Relaxed structures from a DFT study of gaseous ZrCl; name: zirconium monochloride

They can include metastable forms and fragments. An ion may have rearranged or come apart. Learned potentials proposed many of the starting structures.

The neutral form of ZrCl (1 Cl and 1 Zr atoms, quartet), relaxed in ωB97X-D3(BJ):
2
pbc="F F F"
Zr 1.163 0.001 0.198
Cl -1.163 -0.001 -0.198

The cation of ZrCl (1 Cl and 1 Zr atoms, charge +1, triplet), relaxed in ωB97X-D3(BJ):
2
pbc="F F F"
Zr 1.106 -0.005 0.159
Cl -1.106 0.005 -0.159

The anion of ZrCl (1 Cl and 1 Zr atoms, charge -1, triplet), relaxed in ωB97X-D3(BJ):
2
pbc="F F F"
Zr 1.21 0.024 0.189
Cl -1.21 -0.024 -0.189
